Relaxed structures from a DFT study of interstitial O near the interface of amorphous HfO2 on amorphous InGaZnO4

They can include metastable forms and reference structures, such as a clean host or a free molecule. Learned potentials proposed many of the starting structures, and made any amorphous part.

A periodic cell (Ga20Hf40In20O161Zn20, charge -2), relaxed in r2SCAN:
261
Lattice="11 0 0 0 11 0 0 0 26.3517" pbc="T T T"
O 7.875 1.025 0.116
O 6.036 8.33 0.106
In 1.727 9.252 0.227
O 4.38 5.655 0.436
O 5.208 0.046 0.479
Ga 0.817 4.364 0.674
O 3.442 8.23 0.687
O 10.254 5.531 0.813
In 9.539 2.149 0.92
Zn 5.25 1.998 0.996
O 0.209 7.889 1.108
Zn 6.985 7.482 1.58
O 7.569 9.74 1.556
O 7.165 5.402 1.696
In 1.856 1.023 1.85
In 4.864 9.538 1.831
In 9.676 9.566 1.837
O 0.757 10.243 1.833
O 1.811 5.393 1.923
O 0.739 2.85 1.954
Zn 7.274 0.572 2.088
O 3.637 2.138 2.133
Ga 8.975 5.484 2.24
In 3.653 6.59 2.18
O 8.797 7.44 2.253
O 6.59 2.378 2.421
Ga 0.675 6.787 2.499
O 9.293 0.77 2.596
O 9.194 3.625 2.666
Zn 2.91 3.77 2.767
O 5.388 7.723 2.769
O 3.215 10.454 2.783
Zn 6.219 4.191 2.946
O 2.008 7.823 3.159
O 4.491 4.865 3.384
O 5.827 10.835 3.413
Ga 1.653 9.631 3.548
O 10.462 5.913 3.602
Zn 4.238 0.961 3.669
In 0.101 3.832 3.771
Zn 8.115 2.457 3.913
O 10.36 9.281 3.893
O 1.241 0.641 4.04
In 10.202 0.375 4.542
O 2.005 4.041 4.473
O 7.737 5.984 4.488
In 9.16 7.614 4.477
In 5.883 7.223 4.728
O 3.782 6.9 4.903
Ga 6.829 10.404 4.858
O 6.726 3.368 5.03
O 7.354 8.691 4.965
O 10.197 2.596 5.144
O 8.159 0.733 5.166
O 3.77 1.783 5.337
In 3.696 4.859 5.377
O 2.176 9.507 5.393
Ga 7.318 4.867 5.922
In 2.069 0.663 6.038
Zn 5.42 2.212 6.111
Ga 3.131 8.095 6.094
O 5.984 0.141 6.33
O 5.761 5.774 6.331
O 10.001 7.534 6.396
O 0.01 10.737 6.401
O 4.828 8.603 6.749
Zn 0.485 8.814 6.667
Ga 10.658 3.022 6.886
Ga 7.731 0.98 7.061
O 0.199 4.748 7.135
O 3.348 4.465 7.326
O 8.467 4.902 7.349
O 1.882 7.457 7.252
Ga 9.913 6.058 7.435
O 1.026 1.92 7.563
Ga 4.923 10.254 7.571
O 9.231 2.132 7.706
O 6.531 2.28 7.698
Zn 5.785 7.156 7.733
O 3.185 10.873 7.707
Zn 1.813 5.622 7.847
O 8.463 10.494 7.851
In 10.394 0.325 8.321
O 0.752 9.572 8.736
Ga 4.35 4.617 8.901
In 7.963 3.415 8.992
O 7.125 7.55 9.007
Zn 2.105 2.313 9.083
O 4.569 6.526 9.066
O 10.496 6.596 9.139
O 5.76 10.691 9.122
Ga 2.467 10.153 9.282
O 6.203 4.543 9.36
In 7.7 9.454 9.449
Zn 5.529 1.67 9.467
O 3.909 2.88 9.493
O 2.467 5.559 9.723
Ga 0.059 8.258 9.856
O 3.819 9.155 10.006
O 2.124 0.632 10.288
O 9.942 0.573 10.264
O 9.516 3.936 10.299
Ga 3.35 7.315 10.295
O 7.323 1.987 10.413
O 9.486 8.821 10.539
Ga 9.826 5.691 10.63
In 6.367 6.279 10.566
O 1.276 2.982 10.857
O 1.573 7.905 10.866
Ga 1.85 4.71 11.18
Ga 5.082 10.286 11.181
O 6.93 9.901 11.337
Zn 0.493 0.404 11.375
O 4.912 1.185 11.413
O 8.338 6.35 11.413
O 4.567 6.895 11.679
In 8.402 0.6 11.769
In 3.09 2.073 11.77
Zn 6.31 2.852 11.843
O 0.273 5.412 11.814
In 10.464 3.296 12.207
O 3.301 4.185 12.17
O 6.078 4.701 12.243
In 8.711 8.28 12.498
Ga 1.302 8.277 12.74
O 1.128 10.079 12.675
O 10.358 1.364 12.753
Ga 4.436 5.442 12.836
O 4.36 9.734 12.8
O 7.274 1.79 13.15
O 10.617 7.583 13.204
O 8.858 10.167 13.239
Zn 7.605 5.555 13.271
O 7.028 7.452 13.354
O 9.345 4.478 13.55
O 2.221 6.876 13.516
O 2.442 1.39 13.594
Zn 5.537 8.509 13.65
Zn 10.589 10.582 13.791
O 0.956 3.811 13.879
Hf 0.431 5.801 14.036
Zn 2.986 10.515 13.984
O 4.37 5.774 14.607
Hf 6.644 1.482 14.951
O 7.091 4.853 15.027
O 2.062 9.081 15.039
Hf 1.279 2.166 15.098
O 5.116 0.235 15.421
O 5.137 2.797 15.387
O 9.968 6.012 15.431
O 0.028 0.218 15.515
O 4.896 8.621 15.508
Hf 8.922 4.191 15.595
Hf 3.198 7.356 15.598
O 10.37 2.636 15.738
O 1.476 6.091 15.851
O 7.716 10.959 15.898
O 2.445 0.557 16.119
O 7.874 2.489 16.146
Hf 5.398 4.761 16.086
O 2.437 3.158 16.42
Hf 9.385 1.017 16.592
Hf 4.075 1.563 16.737
Hf 6.039 9.866 16.736
Hf 1.193 9.856 16.792
O 4.553 6.402 17.031
O 7.407 8.338 17.029
O 10.618 8.275 17.106
Hf 10.937 6.266 17.179
O 2.422 8.143 17.349
O 9.569 4.672 17.457
O 6.783 5.149 17.591
O 4.696 3.618 17.794
O 10.296 10.649 17.873
O 5.46 0.489 17.956
Hf 6.237 7.039 18.229
Hf 9.009 8.836 18.29
O 9.442 1.98 18.375
Hf 2.577 3.709 18.439
O 0.924 4.873 18.379
O 5.14 8.837 18.378
O 3.208 1.802 18.53
O 2.118 10.383 18.504
O 7.851 10.523 18.716
Hf 10.176 3.724 19.164
Hf 6.083 4.026 19.235
Hf 3.201 8.688 19.17
O 10.36 6.461 19.271
O 7.97 7.392 19.337
O 1.027 2.574 19.446
O 3.013 5.257 19.723
Hf 9.579 0.461 19.815
O 5.661 5.915 19.798
O 1.43 7.948 19.865
Hf 6.284 0.363 19.984
Hf 2.442 0.831 20.035
O 6.922 2.339 20.064
O 8.33 4.565 20.052
O 9.868 9.311 20.094
Hf 1.217 5.983 20.338
O 4.506 1.047 20.596
O 4.724 3.685 20.736
O 0.442 0.318 20.789
Hf 9.095 6.399 20.829
O 4.03 7.724 20.787
O 2.839 9.967 20.805
O 9.602 2.343 20.86
O 0.008 4.446 20.979
O 8.075 0.251 21.172
Hf 0.595 9.198 21.275
Hf 4.408 5.671 21.481
O 5.995 9.834 21.497
O 2.347 2.195 21.633
Hf 7.806 3.411 21.785
O 10.951 7.115 21.823
Hf 0.389 2.467 21.86
O 8.033 7.698 21.963
O 6.477 5.134 22.12
O 2.345 5.922 22.062
Hf 4.28 2.307 22.309
Hf 4.14 9.162 22.331
Hf 7.897 9.661 22.457
O 8.854 5.182 22.652
O 2.001 8.694 22.745
O 10.048 9.556 22.697
O 4.005 0.201 22.919
O 6.329 2.409 22.868
O 4.086 4.264 23.131
O 5.052 7.303 23.09
O 8.855 2.716 23.409
Hf 7.095 6.564 23.435
O 0.511 0.892 23.468
Hf 1.429 6.935 23.478
O 0.484 3.486 23.575
O 8.464 0.028 24.119
O 7.142 8.712 24.119
O 3.336 2.151 24.392
Hf 9.65 4.404 24.413
Hf 10.372 10.462 24.469
O 6.098 0.322 24.591
Hf 7.354 1.946 24.632
O 0.029 6.002 24.646
O 3.976 9.22 24.556
O 2.9 6.319 24.725
Hf 4.11 0.223 24.904
O 5.824 5.721 24.859
Hf 1.21 2.076 24.977
O 8.482 6.272 25.033
O 0.511 8.633 24.951
Hf 3.962 4.286 25.113
Hf 4.558 7.347 25.313
O 8.194 3.598 25.671
O 5.56 3.05 25.751
Hf 7.202 9.98 25.788
O 10.715 3.292 25.911
Hf 10.058 7.256 25.878
O 10.819 0.801 25.995
O 2.223 3.712 26.012
O 9.232 9.225 25.963
O 2.362 0.333 26.102
Zn 6.728 4.749 26.286

A periodic cell (Ga20Hf40In20O161Zn20, charge +2), relaxed in HSE06:
261
Lattice="11 0 0 0 11 0 0 0 26.3517" pbc="T T T"
O 7.933 1.061 0.036
O 6.068 8.396 0.089
In 1.711 9.304 0.286
O 4.351 5.737 0.438
O 5.192 0.087 0.49
Ga 0.801 4.322 0.742
O 3.437 8.281 0.677
O 10.321 5.571 0.853
In 9.587 2.084 0.971
Zn 5.21 2.03 1.055
O 0.184 7.944 1.136
O 7.647 9.786 1.501
Zn 6.954 7.461 1.593
O 7.165 5.397 1.677
In 4.836 9.566 1.834
In 9.683 9.533 1.894
O 0.726 10.28 1.866
In 1.867 1.022 1.956
O 0.711 2.81 1.993
O 1.806 5.36 1.979
Zn 7.261 0.592 2.051
O 3.621 2.134 2.232
Ga 8.972 5.488 2.231
In 3.617 6.595 2.231
O 8.767 7.438 2.286
O 6.626 2.406 2.375
Ga 0.639 6.765 2.492
O 9.258 0.812 2.666
O 9.218 3.644 2.658
O 5.343 7.742 2.77
O 3.189 10.421 2.832
Zn 2.928 3.771 2.902
Zn 6.192 4.199 2.946
O 1.978 7.821 3.118
O 4.48 4.882 3.447
O 5.84 10.84 3.38
O 10.437 5.915 3.624
Ga 1.613 9.604 3.592
Zn 4.213 0.9 3.737
In 0.083 3.84 3.811
Zn 8.134 2.434 3.876
O 10.304 9.268 3.935
O 1.212 0.586 4.11
O 7.643 5.991 4.515
In 9.099 7.588 4.516
In 10.186 0.353 4.609
O 1.974 4.017 4.581
In 5.777 7.202 4.742
Ga 6.84 10.38 4.824
O 3.666 6.833 4.93
O 6.734 3.292 5.009
O 7.281 8.651 4.96
O 8.165 0.679 5.22
O 10.199 2.615 5.199
O 3.712 1.677 5.414
O 2.045 9.414 5.443
In 3.625 4.836 5.532
Ga 7.237 4.821 5.876
In 2.003 0.596 6.114
Zn 5.402 2.161 6.064
Ga 2.995 8.005 6.128
O 5.963 0.096 6.284
O 5.618 5.621 6.285
O 9.916 7.487 6.452
O 10.954 10.724 6.493
O 4.749 8.481 6.677
Zn 0.389 8.774 6.753
Ga 10.616 3.023 6.949
Ga 7.708 0.963 7.08
O 0.051 4.74 7.413
O 8.304 4.888 7.378
O 1.82 7.399 7.385
Ga 4.872 10.153 7.429
O 3.284 4.444 7.54
O 0.979 1.898 7.621
Ga 9.746 6.068 7.556
O 6.45 2.239 7.683
Zn 5.543 6.975 7.694
O 3.131 10.683 7.723
O 9.168 2.158 7.768
Zn 1.737 5.565 8.041
O 8.445 10.58 8.044
In 10.377 0.362 8.417
O 7.151 7.294 8.685
O 0.623 9.542 8.836
In 7.747 3.448 8.883
O 5.755 10.42 8.975
Zn 2.016 2.266 9.174
Ga 4.189 4.525 9.221
O 4.434 6.453 9.171
In 7.505 9.211 9.238
O 10.189 6.647 9.305
Ga 2.405 10.01 9.306
Zn 5.435 1.311 9.494
O 3.921 2.673 9.6
O 6.064 4.518 9.958
Ga 10.869 8.303 9.985
O 2.375 5.348 10.067
O 3.602 8.936 10.2
O 2.143 0.495 10.297
O 7.089 1.978 10.278
O 10.045 0.906 10.368
In 6.256 6.632 10.514
Ga 3.115 7.105 10.466
O 9.266 9.025 10.548
O 8.91 3.97 10.616
Ga 9.557 5.69 10.76
O 1.293 2.757 10.958
O 1.337 7.834 11.002
O 6.482 8.756 11.085
In 8.275 0.693 11.311
O 4.963 0.562 11.366
Ga 4.901 9.723 11.372
Zn 0.607 0.64 11.504
In 3.368 1.845 11.604
Zn 6.818 3.439 11.63
Ga 1.677 4.414 11.593
O 8.112 6.436 11.605
O 4.473 6.707 11.759
O 10.953 5.211 11.873
O 3.422 3.919 12.215
In 9.878 3.259 12.428
In 8.54 8.454 12.44
O 0.369 9.973 12.558
O 7.955 2.202 12.849
Ga 4.432 5.273 12.831
Ga 1.043 8.313 12.853
O 7.871 10.499 12.904
O 10.746 1.544 13.126
O 6.171 4.546 13.125
O 4.452 9.366 13.156
O 10.38 7.518 13.296
O 2.61 1.095 13.389
O 1.996 6.757 13.425
O 1.07 3.955 13.616
Zn 7.707 5.851 13.654
O 9.303 4.656 13.947
O 7.38 7.693 13.929
Zn 10.351 10.699 13.945
Hf 0.193 5.791 14.079
Zn 6.033 8.943 14.11
Zn 3.244 10.435 14.181
Hf 7.356 0.989 14.466
Hf 1.294 2.152 14.47
O 4.279 5.555 14.664
O 1.929 8.909 14.774
O 5.548 2.124 14.874
Hf 2.991 7.171 15.229
O 8.919 10.881 15.23
Hf 5.638 4.143 15.258
O 0.606 0.333 15.538
O 6.183 10.548 15.48
O 8.191 2.317 15.742
O 10.716 2.732 15.701
O 7.243 5.141 15.828
O 1.677 5.789 15.765
O 4.917 8.089 15.802
O 10.216 5.978 15.893
O 2.606 2.614 15.969
Hf 9.247 4.171 16.047
O 3.347 10.84 16.118
Hf 9.836 1.108 16.51
Hf 4.408 1.481 16.534
O 5.021 6.975 16.698
Hf 1.387 9.788 16.703
O 4.921 3.605 16.988
O 7.606 8.076 16.951
O 10.881 8.257 17.099
O 2.468 7.904 17.174
Hf 6.256 9.527 17.218
Hf 0.637 6.391 17.415
O 0.078 4.268 17.54
Hf 1.935 3.414 17.708
O 10.427 10.61 17.792
O 8.6 4.637 17.879
Hf 7.21 6.088 17.858
O 5.198 7.58 17.948
O 5.778 1.198 17.985
Hf 9.198 8.767 18.13
O 9.335 1.953 18.287
O 7.774 10.294 18.349
O 3.446 2.178 18.412
O 2.23 10.317 18.409
O 2.197 5.265 18.597
O 0.994 2.12 18.861
O 6.01 5.048 18.932
O 5.107 9.844 18.874
Hf 5.283 3.184 19.1
Hf 3.422 8.575 19.101
Hf 10.005 3.711 19.244
O 8.309 7.177 19.168
O 10.642 6.088 19.28
Hf 9.787 0.44 19.671
O 1.579 7.858 19.75
Hf 2.544 0.85 19.806
Hf 6.272 0.281 19.924
O 9.998 9.19 19.943
O 6.857 2.452 20.163
O 8.668 4.667 20.41
Hf 1.394 5.857 20.408
O 4.569 1.282 20.485
O 4.166 7.472 20.62
O 0.58 0.225 20.686
O 2.975 9.937 20.699
O 8.155 0.087 20.827
O 9.769 2.197 20.752
O 4.354 3.936 20.754
O 0.446 4.112 20.771
Hf 9.264 6.528 20.919
Hf 0.747 9.17 21.149
O 2.311 2.103 21.448
O 6.014 9.939 21.565
Hf 7.57 3.581 21.735
Hf 4.535 5.761 21.791
O 0.104 7.041 21.753
O 8.003 7.779 21.849
Hf 0.404 2.301 21.93
O 6.481 5.285 22.097
O 2.452 5.902 22.089
Hf 4.157 2.368 22.368
Hf 4.162 9.279 22.353
Hf 7.961 9.726 22.382
O 10.136 9.55 22.583
O 2.077 8.682 22.652
O 8.861 5.469 22.788
O 4.027 0.258 22.893
O 6.194 2.479 22.889
O 5.053 7.411 23.109
O 8.773 2.833 23.206
O 4.115 4.296 23.253
O 0.605 0.836 23.474
Hf 7.227 6.709 23.541
Hf 1.478 6.98 23.531
O 0.425 3.42 23.579
O 8.53 0.09 23.98
O 7.271 8.744 24.076
O 3.269 2.139 24.343
Hf 9.662 4.396 24.365
Hf 10.411 10.418 24.417
Hf 7.383 1.95 24.541
O 3.98 9.294 24.529
O 6.129 0.326 24.592
O 0.034 6.02 24.597
O 2.923 6.366 24.726
Hf 4.131 0.271 24.937
O 5.866 5.843 24.859
O 0.606 8.615 24.925
Hf 1.196 2.05 25.041
Hf 3.938 4.351 25.242
O 8.485 6.352 25.169
Hf 4.57 7.425 25.356
O 8.136 3.637 25.488
O 5.475 3.111 25.819
Hf 7.275 10.011 25.782
O 10.815 0.759 25.942
O 10.667 3.287 25.948
Hf 10.112 7.267 25.887
O 9.29 9.238 25.881
O 2.193 3.698 26.035
O 2.379 0.376 26.145
Zn 6.753 4.768 26.254

A periodic cell (Ga20Hf40In20O161Zn20, charge +2), relaxed in HSE06:
261
Lattice="11 0 0 0 11 0 0 0 26.3517" pbc="T T T"
O 7.892 1.022 0.034
O 6.074 8.369 0.088
In 1.724 9.276 0.287
O 4.378 5.698 0.44
O 5.179 0.059 0.471
Ga 0.849 4.317 0.744
O 3.451 8.251 0.677
In 9.517 2.138 0.918
O 10.349 5.562 0.872
Zn 5.235 2.002 1.029
O 0.204 7.933 1.133
O 7.643 9.764 1.508
Zn 6.979 7.477 1.609
O 7.184 5.401 1.698
In 4.841 9.553 1.833
In 1.872 1.018 1.938
In 9.695 9.545 1.879
O 0.738 10.274 1.853
O 0.78 2.837 2.013
O 1.838 5.37 1.973
Zn 7.275 0.574 2.063
O 3.646 2.121 2.203
Ga 8.994 5.49 2.246
In 3.64 6.578 2.237
O 6.648 2.405 2.341
O 8.797 7.439 2.282
Ga 0.659 6.759 2.492
O 9.27 0.825 2.632
O 9.238 3.64 2.649
O 5.359 7.737 2.773
O 3.197 10.417 2.821
Zn 2.934 3.744 2.903
Zn 6.198 4.187 2.94
O 1.99 7.822 3.122
O 4.487 4.865 3.445
O 5.849 10.838 3.378
O 10.457 5.912 3.631
Ga 1.62 9.603 3.586
Zn 4.219 0.898 3.72
In 0.104 3.838 3.809
Zn 8.152 2.436 3.861
O 10.317 9.281 3.923
O 1.226 0.588 4.097
O 7.668 6.003 4.519
In 9.122 7.6 4.514
In 10.198 0.365 4.589
O 1.992 4.018 4.587
In 5.8 7.21 4.748
Ga 6.852 10.387 4.823
O 3.69 6.834 4.924
O 6.75 3.303 4.986
O 7.301 8.661 4.957
O 8.178 0.69 5.207
O 10.215 2.616 5.195
O 3.728 1.678 5.398
O 2.06 9.42 5.437
In 3.643 4.838 5.529
Ga 7.254 4.824 5.869
In 2.018 0.602 6.102
Zn 5.416 2.167 6.051
Ga 3.011 8.009 6.116
O 5.979 0.106 6.283
O 5.637 5.626 6.284
O 9.935 7.497 6.449
O 10.967 10.731 6.476
O 4.764 8.49 6.67
Zn 0.411 8.781 6.749
Ga 10.637 3.027 6.944
Ga 7.724 0.981 7.073
O 0.069 4.745 7.406
O 8.317 4.903 7.375
O 1.839 7.399 7.373
Ga 4.883 10.163 7.425
O 3.303 4.445 7.54
Ga 9.767 6.074 7.549
O 1.001 1.904 7.613
O 6.468 2.263 7.663
Zn 5.549 6.98 7.694
O 3.142 10.692 7.717
O 9.184 2.171 7.763
Zn 1.755 5.568 8.035
O 8.454 10.598 8.043
In 10.397 0.365 8.396
O 7.143 7.322 8.698
O 0.64 9.541 8.823
In 7.759 3.463 8.876
O 5.758 10.435 8.975
Zn 2.028 2.261 9.179
Ga 4.201 4.531 9.221
O 4.438 6.46 9.171
In 7.511 9.237 9.246
O 10.194 6.653 9.3
Ga 2.419 10.019 9.302
Zn 5.44 1.31 9.514
O 3.938 2.68 9.612
O 6.073 4.532 9.961
Ga 10.874 8.312 9.978
O 2.376 5.359 10.066
O 3.614 8.941 10.195
O 2.168 0.499 10.302
O 10.103 0.915 10.341
O 7.101 1.986 10.262
In 6.253 6.653 10.518
Ga 3.113 7.116 10.466
O 9.274 9.03 10.54
O 8.909 3.985 10.621
Ga 9.554 5.708 10.758
O 1.316 2.763 10.961
O 1.336 7.85 11.007
O 6.498 8.796 11.113
In 8.335 0.745 11.282
O 4.975 0.567 11.4
Ga 4.889 9.726 11.396
Zn 0.633 0.645 11.521
In 3.379 1.867 11.617
Zn 6.824 3.473 11.62
Ga 1.672 4.426 11.591
O 8.106 6.451 11.606
O 4.476 6.723 11.754
O 10.952 5.233 11.873
O 3.412 3.943 12.233
In 8.507 8.469 12.431
In 9.876 3.305 12.46
O 0.396 10.004 12.606
O 7.939 2.241 12.829
Ga 4.429 5.296 12.837
Ga 1.023 8.324 12.86
O 8.101 10.555 12.909
O 10.707 1.557 13.12
O 6.172 4.577 13.134
O 4.396 9.334 13.159
O 10.358 7.531 13.298
O 2.586 1.114 13.383
O 1.984 6.779 13.446
O 1.026 3.955 13.618
Zn 7.699 5.885 13.665
O 7.335 7.722 13.93
Zn 10.191 10.716 13.874
O 9.282 4.695 13.966
Hf 0.189 5.81 14.093
Zn 5.938 8.9 14.191
Zn 3.183 10.429 14.154
Hf 7.35 1.055 14.452
Hf 1.256 2.144 14.477
O 4.285 5.599 14.665
O 5.534 2.181 14.834
O 1.903 8.91 14.818
Hf 5.643 4.184 15.265
Hf 2.987 7.189 15.268
O 8.848 10.905 15.301
O 6.124 10.61 15.353
O 0.566 0.351 15.54
O 8.162 2.367 15.739
O 10.688 2.757 15.706
O 1.67 5.8 15.776
O 2.596 2.667 15.947
O 7.224 5.203 15.86
O 10.216 6 15.908
O 4.867 8.274 15.987
Hf 9.227 4.211 16.078
O 3.295 10.883 16.078
Hf 9.826 1.124 16.523
Hf 4.376 1.492 16.464
O 4.945 7 16.671
Hf 1.337 9.798 16.702
O 4.999 3.592 17.017
O 7.489 8.191 17.043
O 10.84 8.26 17.123
O 2.413 7.877 17.196
Hf 6.272 9.796 17.205
Hf 0.632 6.406 17.436
O 0.067 4.274 17.553
Hf 1.921 3.412 17.707
O 5.763 0.935 17.83
O 10.435 10.62 17.801
O 8.572 4.67 17.904
Hf 7.125 6.119 17.909
O 5.041 7.245 18.03
Hf 9.159 8.769 18.148
O 9.333 1.973 18.297
O 3.47 2.157 18.367
O 2.257 10.283 18.385
O 7.845 10.393 18.424
O 2.199 5.247 18.612
O 1.013 2.092 18.842
O 5.147 9.719 18.883
Hf 5.266 3.171 19.125
O 6.073 4.984 19.065
Hf 3.424 8.519 19.083
O 8.299 7.16 19.17
Hf 9.984 3.73 19.253
O 10.633 6.062 19.304
Hf 9.729 0.431 19.669
O 1.571 7.827 19.75
Hf 2.537 0.818 19.765
Hf 6.262 0.205 19.975
O 9.975 9.169 19.959
O 6.846 2.369 20.108
O 4.563 1.246 20.439
Hf 1.391 5.829 20.423
O 8.669 4.653 20.458
O 0.552 0.21 20.665
O 4.163 7.463 20.654
O 2.957 9.909 20.684
O 9.732 2.191 20.772
O 4.335 3.9 20.758
O 0.457 4.072 20.762
O 8.137 0.084 20.894
Hf 9.263 6.523 20.94
Hf 0.742 9.155 21.142
O 2.308 2.061 21.42
O 6.006 9.902 21.577
Hf 7.54 3.508 21.703
Hf 4.547 5.733 21.802
O 0.111 7.021 21.764
O 7.977 7.761 21.847
Hf 0.405 2.257 21.905
O 6.492 5.224 22.121
O 2.461 5.877 22.098
Hf 4.141 9.226 22.336
Hf 4.133 2.322 22.364
Hf 7.973 9.703 22.416
O 2.069 8.658 22.648
O 10.13 9.524 22.594
O 6.16 2.41 22.844
O 8.902 5.514 22.825
O 4.011 0.213 22.873
O 5.067 7.368 23.115
O 8.671 2.868 23.256
O 4.117 4.261 23.25
O 0.61 0.807 23.467
Hf 7.244 6.675 23.544
Hf 1.48 6.958 23.543
O 0.384 3.378 23.56
O 8.526 0.053 24.006
O 7.29 8.698 24.097
O 3.269 2.098 24.327
Hf 9.663 4.375 24.383
Hf 10.409 10.404 24.428
O 3.972 9.247 24.517
O 6.117 0.285 24.572
Hf 7.288 1.971 24.591
O 0.04 5.997 24.613
O 2.936 6.333 24.728
Hf 4.118 0.224 24.918
O 5.877 5.792 24.857
O 0.608 8.59 24.928
Hf 1.195 2.034 25.032
Hf 3.981 4.324 25.239
O 8.477 6.29 25.217
Hf 4.582 7.393 25.361
O 8.212 3.567 25.619
O 5.546 3.037 25.739
Hf 7.277 9.993 25.783
O 10.79 0.775 25.933
Hf 10.116 7.242 25.906
O 9.299 9.218 25.902
O 10.721 3.296 25.954
O 2.234 3.673 26.025
O 2.365 0.348 26.124
Zn 6.844 4.81 26.253
